Relaxed point defects in SrO (Fm-3m)

Each is one defect in a periodic cell, named by the atoms that it adds and removes. Nearby atoms may have rearranged, and its site needn't be the most stable one. Unless it was free, the lattice is the bulk crystal's, which may come from another functional.

Sr in place of one O atom (O26Sr28, charge -3, atomic moments summing to 0.4 μB), loosely relaxed in r2SCAN:
54
Lattice="-7.7398 0 7.7398 0 7.7398 7.7398 -7.7398 7.7398 0" pbc="T T T"
Sr -5.155 2.579 2.577
O -2.628 2.579 2.577
Sr -0.16 2.587 2.576
O -5.139 5.106 2.577
Sr -7.737 5.164 2.572
Sr -5.168 7.596 2.574
O -7.832 7.654 2.577
O -5.152 2.58 5.1
O -7.731 5.151 5.14
O -10.325 7.752 5.147
Sr -7.713 7.768 5.132
Sr -7.734 2.579 5.161
Sr -2.572 2.583 5.155
Sr -5.159 5.163 5.163
O -2.589 5.16 5.154
O -7.816 10.336 5.231
O -5.161 7.643 5.254
Sr -5.158 10.325 5.318
Sr -5.16 2.581 7.575
O -12.904 7.64 7.634
O -10.223 10.327 7.641
Sr -10.313 2.583 7.737
O -7.816 2.596 7.66
Sr -7.718 5.146 7.748
O -10.324 5.16 7.738
O -5.168 5.241 7.657
Sr -5.16 7.732 7.735
O -7.738 7.752 7.739
O -2.59 7.753 7.741
Sr -7.736 10.323 7.729
O -7.729 12.895 7.744
Sr -15.458 7.77 7.764
Sr -10.353 7.777 7.764
O -5.156 10.317 7.793
Sr -10.342 12.88 7.763
Sr -10.305 5.16 10.317
O -7.812 5.235 10.315
Sr -5.162 5.313 10.318
O -10.201 7.625 10.311
Sr -7.735 7.728 10.318
Sr -2.579 7.739 10.313
O -5.156 7.79 10.314
Sr -10.166 10.332 10.316
O -7.682 10.304 10.314
Sr -12.945 10.362 10.315
O -10.228 12.991 10.317
O -7.734 7.75 12.895
Sr -5.155 7.737 12.892
Sr -10.35 7.777 12.862
Sr -15.464 12.884 12.877
Sr -10.347 12.88 12.871
O -10.22 10.33 12.992
O -12.914 12.985 12.977
Sr -12.894 12.898 15.471
